Relaxed structures: Pnma MoO3(100) on Fm-3m RbI(110)

8 cells of MoO3(100) on 3 of RbI(110), with [010] along [001]; the film is strained by −0.6% and −0.8% in the plane and +1.1% along its normal. The learned potential PET-MAD placed the film on the substrate, for up to three pairs of terminations. DFT then relaxed up to 6 Å on each side of the interface, with the rest of the substrate held and the rest of the film rigid, and the same atoms of each slab alone.

The strained slab of Pnma MoO3(100) alone (48 Mo and 144 O atoms), relaxed in r2SCAN+rVV10:
192
Lattice="0 7.3152 0 -15.5178 0 0 0 0 33.6" pbc="T T F"
O -14.38 1.84 6.836
O -10.498 1.84 6.837
O -6.62 1.84 6.836
O -2.742 1.84 6.836
O -14.38 5.498 6.836
O -10.499 5.498 6.837
O -6.62 5.497 6.836
O -2.74 5.498 6.836
Mo -14.528 1.84 8.495
Mo -10.649 1.841 8.495
Mo -6.769 1.84 8.495
Mo -2.89 1.84 8.495
Mo -14.528 5.498 8.495
Mo -10.649 5.498 8.495
Mo -6.769 5.498 8.495
Mo -2.89 5.498 8.495
O -12.384 1.842 8.733
O -8.505 1.841 8.731
O -4.626 1.842 8.731
O -0.746 1.841 8.731
O -12.384 5.499 8.732
O -8.505 5.499 8.731
O -4.626 5.499 8.732
O -0.746 5.5 8.731
O -14.236 0.013 9.043
O -10.357 0.013 9.043
O -6.478 0.013 9.043
O -2.597 0.013 9.042
O -14.236 3.67 9.042
O -10.357 3.671 9.043
O -6.477 3.67 9.042
O -2.598 3.67 9.043
O -14.257 1.84 10.893
O -10.377 1.84 10.893
O -6.497 1.84 10.893
O -2.618 1.84 10.893
O -14.255 5.498 10.893
O -10.377 5.498 10.893
O -6.498 5.497 10.893
O -2.618 5.497 10.893
O -12.23 0.011 11.197
O -8.351 0.011 11.198
O -4.471 0.012 11.198
O -0.592 0.012 11.198
O -12.23 3.669 11.197
O -8.351 3.67 11.198
O -4.471 3.669 11.198
O -0.592 3.668 11.198
Mo -13.961 0.011 11.436
Mo -10.082 0.011 11.436
Mo -6.202 0.011 11.436
Mo -2.323 0.011 11.436
Mo -13.961 3.669 11.436
Mo -10.082 3.669 11.436
Mo -6.202 3.669 11.436
Mo -2.323 3.668 11.436
O -14.111 0.012 13.099
O -10.232 0.012 13.099
O -6.353 0.012 13.099
O -2.473 0.012 13.099
O -14.111 3.669 13.099
O -10.232 3.669 13.099
O -6.353 3.669 13.099
O -2.473 3.669 13.099
O -12.171 1.839 13.718
O -8.291 1.839 13.718
O -4.412 1.839 13.718
O -0.532 1.839 13.718
O -12.171 5.497 13.718
O -8.291 5.497 13.718
O -4.412 5.497 13.718
O -0.532 5.497 13.718
Mo -12.025 1.859 15.385
Mo -8.146 1.859 15.385
Mo -4.266 1.859 15.385
Mo -0.387 1.859 15.385
Mo -12.025 5.517 15.385
Mo -8.146 5.517 15.385
Mo -4.266 5.517 15.385
Mo -0.387 5.517 15.385
O -14.174 1.901 15.62
O -10.295 1.901 15.62
O -6.415 1.901 15.62
O -2.536 1.901 15.62
O -14.174 5.559 15.62
O -10.295 5.559 15.62
O -6.415 5.559 15.62
O -2.536 5.559 15.62
O -12.323 0.047 15.932
O -8.443 0.047 15.932
O -4.564 0.047 15.932
O -0.684 0.047 15.932
O -12.323 3.705 15.932
O -8.443 3.705 15.932
O -4.564 3.705 15.932
O -0.684 3.705 15.932
O -12.3 1.867 17.765
O -8.421 1.867 17.765
O -4.541 1.867 17.765
O -0.662 1.867 17.765
O -12.3 5.525 17.765
O -8.421 5.525 17.765
O -4.541 5.525 17.765
O -0.662 5.525 17.765
O -14.328 0.02 18.083
O -10.449 0.02 18.083
O -6.569 0.02 18.083
O -2.69 0.02 18.083
O -14.328 3.677 18.083
O -10.449 3.677 18.083
O -6.569 3.677 18.083
O -2.69 3.677 18.083
Mo -12.598 0.046 18.314
Mo -8.718 0.046 18.314
Mo -4.839 0.046 18.314
Mo -0.959 0.046 18.314
Mo -12.598 3.704 18.314
Mo -8.718 3.704 18.314
Mo -4.839 3.704 18.314
Mo -0.959 3.704 18.314
O -12.453 0.058 19.981
O -8.573 0.058 19.981
O -4.694 0.058 19.981
O -0.815 0.058 19.981
O -12.453 3.716 19.981
O -8.573 3.716 19.981
O -4.694 3.716 19.981
O -0.815 3.716 19.981
O -14.393 1.889 20.607
O -10.514 1.889 20.607
O -6.635 1.889 20.607
O -2.755 1.889 20.607
O -14.393 5.547 20.607
O -10.514 5.547 20.607
O -6.635 5.547 20.607
O -2.755 5.547 20.607
Mo -14.54 1.887 22.273
Mo -10.66 1.887 22.273
Mo -6.781 1.887 22.273
Mo -2.901 1.887 22.273
Mo -14.54 5.545 22.273
Mo -10.66 5.545 22.273
Mo -6.781 5.545 22.273
Mo -2.901 5.545 22.273
O -12.39 1.886 22.514
O -8.511 1.886 22.514
O -4.631 1.886 22.514
O -0.752 1.886 22.514
O -12.39 5.544 22.514
O -8.511 5.544 22.514
O -4.631 5.544 22.514
O -0.752 5.544 22.514
O -14.247 0.057 22.815
O -10.367 0.057 22.815
O -6.488 0.057 22.815
O -2.609 0.057 22.815
O -14.247 3.715 22.815
O -10.367 3.715 22.815
O -6.488 3.715 22.815
O -2.609 3.715 22.815
O -14.275 1.886 24.661
O -10.396 1.886 24.661
O -6.516 1.886 24.661
O -2.637 1.886 24.661
O -14.275 5.544 24.661
O -10.396 5.544 24.661
O -6.516 5.544 24.661
O -2.637 5.544 24.661
O -12.249 0.057 24.992
O -8.37 0.057 24.992
O -4.49 0.057 24.992
O -0.611 0.057 24.992
O -12.249 3.715 24.992
O -8.37 3.715 24.992
O -4.49 3.715 24.992
O -0.611 3.715 24.992
Mo -13.985 0.054 25.219
Mo -10.106 0.054 25.219
Mo -6.226 0.054 25.219
Mo -2.347 0.054 25.219
Mo -13.985 3.712 25.219
Mo -10.106 3.712 25.219
Mo -6.226 3.712 25.219
Mo -2.347 3.712 25.219
O -14.143 0.056 26.877
O -10.263 0.056 26.877
O -6.384 0.056 26.877
O -2.504 0.056 26.877
O -14.143 3.714 26.877
O -10.263 3.714 26.877
O -6.384 3.714 26.877
O -2.504 3.714 26.877
